Relaxed crystal structures

TaNbIr6 (P4/mmm), relaxed in r2SCAN:
{"group": "P4/mmm", "cell": {"a": 3.899, "c": 7.792}, "sites": [["Ta", "1a", 0, 0, 0], ["Nb", "1b", 0, 0, 0.5], ["Ir", "1c", 0.5, 0.5, 0], ["Ir", "1d", 0.5, 0.5, 0.5], ["Ir", "4i", 0, 0.5, 0.2499]]}

TaNbOs6 (P-6m2), relaxed in r2SCAN:
{"group": "P-6m2", "cell": {"a": 5.565, "c": 4.443}, "sites": [["Ta", "1c", "1/3", "2/3", 0], ["Nb", "1f", "2/3", "1/3", 0.5], ["Os", "3j", 0.8348, 0.1652, 0], ["Os", "3k", 0.1653, 0.8347, 0.5]]}

TaNbOs8 (Amm2), relaxed in r2SCAN:
{"group": "Amm2", "cell": {"a": 4.433, "b": 14.047, "c": 4.761}, "sites": [["Ta", "2a", 0, 0, 0.985], ["Nb", "2b", 0.5, 0, 0.4021], ["Os", "4d", 0, 0.2024, 0.0339], ["Os", "4d", 0, 0.3934, 0.0191], ["Os", "4e", 0.5, 0.2026, 0.3581], ["Os", "4e", 0.5, 0.3935, 0.3729]]}

TaNbOs8 (Pm), relaxed in r2SCAN:
{"group": "Pm", "cell": {"a": 4.815, "b": 4.408, "c": 7.38, "beta": 109.61}, "sites": [["Ta", "1a", 0, 0, 0], ["Os", "1a", 0.1751, 0, 0.4052], ["Os", "1a", 0.388, 0, 0.7891], ["Os", "1a", 0.596, 0, 0.1982], ["Os", "1a", 0.7905, 0, 0.5968], ["Os", "1b", 0.3319, 0.5, -0.0125], ["Nb", "1b", 0.5083, 0.5, 0.3938], ["Os", "1b", 0.717, 0.5, 0.7972], ["Os", "1b", 0.911, 0.5, 0.1952], ["Os", "1b", 0.1198, 0.5, 0.604]]}

TaNbOs8 (C2), relaxed in r2SCAN:
{"group": "C2", "cell": {"a": 13.812, "b": 4.805, "c": 7.091, "beta": 141.23}, "sites": [["Ta", "2a", 0, 0, 0], ["Nb", "2b", 0, 0.3183, 0.5], ["Os", "4c", 0.2005, -0.0076, -0.0028], ["Os", "4c", 0.393, -0.0038, -0.0156], ["Os", "4c", 0.201, 0.3251, 0.4977], ["Os", "4c", 0.3928, 0.3208, 0.4839]]}

TaNbOs6Ir2 (C2), relaxed in r2SCAN:
{"group": "C2", "cell": {"a": 13.836, "b": 4.808, "c": 7.103, "beta": 141.45}, "sites": [["Ta", "2a", 0, 0, 0], ["Nb", "2b", 0, 0.3257, 0.5], ["Os", "4c", 0.2011, -0.0032, -0.0056], ["Ir", "4c", 0.3968, -0.0037, -0.0092], ["Os", "4c", 0.2033, 0.3273, 0.5006], ["Os", "4c", 0.3934, 0.3267, 0.4872]]}

TaNbOs6C2 (P4/mmm), relaxed in r2SCAN:
{"group": "P4/mmm", "cell": {"a": 4.057, "c": 8.122}, "sites": [["Ta", "1a", 0, 0, 0], ["Nb", "1b", 0, 0, 0.5], ["Os", "1c", 0.5, 0.5, 0], ["Os", "1d", 0.5, 0.5, 0.5], ["Os", "4i", 0, 0.5, 0.247], ["C", "2h", 0.5, 0.5, 0.2512]]}

TaNbOs8 (P21/m), no spin, relaxed in r2SCAN:
{"group": "P2_1/m", "cell": {"a": 5.507, "b": 4.396, "c": 12.402, "beta": 97.64}, "sites": [["Ta", "2e", 0.187, 0.25, 0.0614], ["Os", "2e", 0.6894, 0.25, 0.0533], ["Nb", "2e", 0.5296, 0.75, 0.1538], ["Os", "2e", 0.02, 0.75, 0.1485], ["Os", "2e", 0.5585, 0.25, 0.2791], ["Os", "2e", 0.0608, 0.25, 0.2772], ["Os", "2e", 0.3218, 0.75, 0.3404], ["Os", "2e", 0.838, 0.75, 0.3404], ["Os", "2e", 0.3647, 0.25, 0.4668], ["Os", "2e", 0.8651, 0.25, 0.4666]]}

TaNbOs8 (P4/m), relaxed in r2SCAN:
{"group": "P4/m", "cell": {"a": 6.196, "c": 3.865}, "sites": [["Ta", "1a", 0, 0, 0], ["Nb", "1d", 0.5, 0.5, 0.5], ["Os", "4j", 0.1889, 0.4019, 0], ["Os", "4k", 0.689, 0.9025, 0.5]]}

TaNbOs8 (C2), relaxed in r2SCAN:
{"group": "C2", "cell": {"a": 13.919, "b": 4.784, "c": 5.207, "beta": 121.83}, "sites": [["Ta", "2a", 0, 0.02, 0], ["Nb", "2b", 0, 0.8357, 0.5], ["Os", "4c", 0.2031, 0.0159, 0.0012], ["Os", "4c", 0.397, 0.0084, -0.0085], ["Os", "4c", 0.2034, 0.8401, 0.502], ["Os", "4c", 0.3967, 0.8469, 0.4912]]}
